Relaxed point defects in Ag3In2P3O12 (Ia-3d)

Each is one defect in a periodic cell, named by the atoms that it adds and removes. Nearby atoms may have rearranged, and its site needn't be the most stable one. Unless it was free, the lattice is the bulk crystal's, which may come from another functional.

N in place of one O atom (Ag12In8NO47P12, charge -1), loosely relaxed in r2SCAN:
80
Lattice="6.2019 6.2019 -6.2019 6.2019 6.2019 6.2019 6.2019 -6.2019 -6.2019" pbc="T T T"
In 12.379 -0.002 -12.337
N 11.932 0.596 -10.386
O 9.935 -1.102 -9.884
In 9.308 -3.077 -9.305
P 10.907 0.012 -9.33
In 9.34 3.075 -9.323
O 9.902 1.092 -8.761
O 11.325 3.675 -8.66
O 13.568 2.626 -8.592
O 11.684 -0.605 -8.12
P 12.422 3.138 -7.717
O 9.821 -2.536 -7.276
O 8.788 3.677 -7.329
O 11.864 2.016 -6.807
O 12.937 4.239 -6.757
O 10.42 5.569 -6.776
O 8.202 -0.644 -6.736
P 9.3 -1.578 -6.18
In 6.202 -0.045 -6.182
In 12.402 0.002 -6.22
Ag 9.315 1.517 -6.242
P 9.326 4.623 -6.23
Ag 15.518 4.666 -6.172
O 8.22 5.538 -5.694
O 10.403 -0.653 -5.621
O 6.762 1.939 -5.577
O 5.642 4.123 -5.642
O 8.745 -2.498 -5.066
O 9.879 3.694 -5.121
P 6.196 3.06 -4.672
Ag 6.221 -3.348 -4.625
Ag 12.411 3.091 -4.646
O 6.833 -0.583 -4.19
O 11.782 5.662 -4.204
O 8.683 1.103 -3.664
O 5.091 2.522 -3.732
O 7.293 3.628 -3.748
O 9.964 7.347 -3.643
Ag 7.735 6.338 -3.225
In 9.324 -3.075 -3.075
Ag 4.653 -0.012 -3.108
P 7.756 0.001 -3.099
Ag 10.865 0.037 -3.082
In 9.28 3.123 -3.13
P 10.855 6.211 -3.098
Ag 13.979 6.203 -3.102
O 9.878 5.131 -2.577
O 8.704 -1.079 -2.524
O 11.283 2.6 -2.515
O 13.497 3.694 -2.511
O 6.814 0.558 -2.007
O 11.79 6.717 -1.979
P 12.405 3.111 -1.575
Ag 6.181 3.164 -1.567
Ag 12.452 9.287 -1.557
O 8.706 2.503 -1.145
O 9.883 8.674 -1.092
O 12.978 1.977 -0.722
O 10.377 0.661 -0.605
O 11.858 4.177 -0.598
O 8.208 6.815 -0.549
In 6.186 0.031 0
Ag 3.02 1.52 0.034
P 9.273 1.576 -0.042
Ag 9.297 4.662 -0.02
P 9.31 7.748 0.003
O 8.184 0.636 0.524
O 5.645 2.023 0.61
O 6.77 4.215 0.629
O 10.406 6.808 0.56
O 9.806 2.526 1.055
O 8.753 8.682 1.101
P 6.209 3.112 1.553
O 6.815 6.729 2.005
O 7.306 2.542 2.48
O 5.116 3.67 2.494
O 8.681 5.082 2.577
P 7.752 6.195 3.118
O 8.698 7.309 3.627
O 6.828 5.662 4.236

N in place of one O atom (Ag12In8NO47P12, charge +1), loosely relaxed in r2SCAN:
80
Lattice="6.2019 6.2019 -6.2019 6.2019 6.2019 6.2019 6.2019 -6.2019 -6.2019" pbc="T T T"
N 12.116 0.649 -10.314
O 10.02 -1.054 -9.898
P 10.929 0.032 -9.3
O 9.995 1.123 -8.766
O 13.546 2.599 -8.667
O 11.322 3.654 -8.714
P 12.42 3.119 -7.755
O 9.861 -2.439 -7.35
O 8.753 3.708 -7.281
O 8.2 -0.586 -6.764
O 11.865 2.001 -6.84
O 12.932 4.222 -6.799
O 10.414 5.569 -6.76
P 9.312 -1.525 -6.227
In 6.192 -0.01 -6.176
Ag 9.311 1.555 -6.208
P 9.328 4.637 -6.185
Ag 15.483 4.646 -6.224
O 10.427 -0.589 -5.698
O 6.759 1.975 -5.567
O 5.672 4.187 -5.598
O 8.231 5.581 -5.618
O 8.776 -2.461 -5.124
O 9.869 3.699 -5.085
P 6.201 3.088 -4.655
Ag 12.417 3.117 -4.653
Ag 6.153 -3.38 -4.633
O 6.828 -0.592 -4.187
O 11.72 5.654 -4.197
O 8.684 1.096 -3.662
O 5.096 2.559 -3.714
O 7.308 3.642 -3.713
O 9.875 7.353 -3.685
Ag 7.691 6.046 -3.286
In 3.102 -3.059 -3.082
In 9.314 -3.062 -3.106
Ag 4.664 0.036 -3.094
P 7.755 -0.008 -3.097
Ag 10.859 0.015 -3.103
In 9.303 3.064 -3.085
In 15.503 3.134 -3.128
P 10.781 6.234 -3.121
Ag 13.953 6.227 -3.086
O 9.726 5.173 -2.628
O 8.709 -1.085 -2.529
O 11.303 2.596 -2.483
O 13.504 3.705 -2.475
O 6.83 0.563 -1.995
O 5.69 5.627 -2.025
O 11.7 6.718 -1.989
Ag 6.171 3.066 -1.537
P 12.401 3.146 -1.544
Ag 12.394 9.271 -1.547
O 8.77 2.495 -1.061
O 9.874 8.691 -1.103
O 12.96 2.038 -0.616
O 11.824 4.221 -0.597
O 8.211 6.825 -0.569
O 10.418 0.613 -0.536
Ag 3.117 1.568 -0.053
In 6.199 0.012 0.008
P 9.314 1.538 0.023
Ag 9.299 4.654 0.033
In 6.24 6.227 0.029
P 9.31 7.758 -0.008
O 8.206 0.609 0.572
O 5.664 2.009 0.631
O 6.778 4.215 0.624
O 10.403 6.825 0.566
O 9.899 2.434 1.149
O 8.747 8.694 1.093
P 6.22 3.116 1.558
O 6.818 6.775 2.021
O 7.326 2.555 2.491
O 5.122 3.673 2.493
O 8.701 5.131 2.565
P 7.763 6.23 3.116
O 8.683 7.343 3.665
O 6.837 5.663 4.218
In 6.216 6.184 6.172

N in place of one O atom (Ag12In8NO47P12, atomic moments summing to 0.8 μB), loosely relaxed in r2SCAN:
80
Lattice="6.2019 6.2019 -6.2019 6.2019 6.2019 6.2019 6.2019 -6.2019 -6.2019" pbc="T T T"
N 11.998 0.624 -10.363
O 9.969 -1.085 -9.89
P 10.894 0.016 -9.309
O 9.934 1.105 -8.774
O 11.32 3.657 -8.688
O 13.549 2.589 -8.634
O 11.803 -0.578 -8.189
P 12.415 3.115 -7.74
O 9.844 -2.48 -7.321
O 8.763 3.699 -7.304
O 8.2 -0.609 -6.755
O 11.854 1.997 -6.827
O 12.935 4.217 -6.785
O 10.413 5.569 -6.767
P 9.304 -1.548 -6.21
In 6.195 -0.028 -6.184
Ag 9.304 1.541 -6.212
P 9.321 4.633 -6.204
Ag 15.497 4.645 -6.204
In 6.206 6.194 -6.2
O 10.416 -0.621 -5.666
O 6.758 1.96 -5.567
O 5.657 4.162 -5.615
O 8.224 5.562 -5.646
O 8.76 -2.479 -5.104
O 9.871 3.697 -5.102
P 6.198 3.078 -4.66
Ag 12.406 3.101 -4.655
Ag 6.193 -3.319 -4.641
O 6.831 -0.583 -4.192
O 11.743 5.655 -4.203
O 8.682 1.099 -3.655
O 5.092 2.544 -3.721
O 7.298 3.645 -3.725
O 9.904 7.339 -3.663
Ag 7.685 6.147 -3.222
In 3.114 -3.088 -3.098
In 9.312 -3.079 -3.096
Ag 4.658 0.006 -3.102
P 7.754 -0.007 -3.097
Ag 10.861 0.021 -3.095
In 9.295 3.092 -3.107
In 15.501 3.12 -3.117
P 10.81 6.216 -3.11
Ag 13.951 6.212 -3.097
O 9.808 5.141 -2.59
O 8.701 -1.092 -2.531
O 11.294 2.592 -2.504
O 13.503 3.698 -2.501
O 6.819 0.551 -1.998
O 11.742 6.72 -1.988
P 12.407 3.123 -1.568
Ag 12.416 9.273 -1.551
Ag 6.18 3.087 -1.548
O 8.744 2.494 -1.098
O 9.872 8.677 -1.099
O 12.974 2.001 -0.682
O 10.398 0.626 -0.563
O 11.847 4.195 -0.605
O 8.205 6.814 -0.557
In 6.189 0.009 0.005
Ag 3.079 1.547 -0.014
P 9.293 1.548 -0.005
Ag 9.305 4.649 0.009
In 6.217 6.211 0.012
P 9.307 7.747 -0.004
O 8.191 0.616 0.547
O 5.652 2.007 0.623
O 6.768 4.207 0.621
O 10.403 6.812 0.56
O 9.858 2.465 1.109
O 8.747 8.682 1.097
P 6.21 3.109 1.554
O 6.813 6.751 2.013
O 7.314 2.549 2.486
O 5.113 3.667 2.489
O 8.689 5.104 2.559
P 7.758 6.208 3.113
O 8.693 7.319 3.643
O 6.838 5.652 4.223
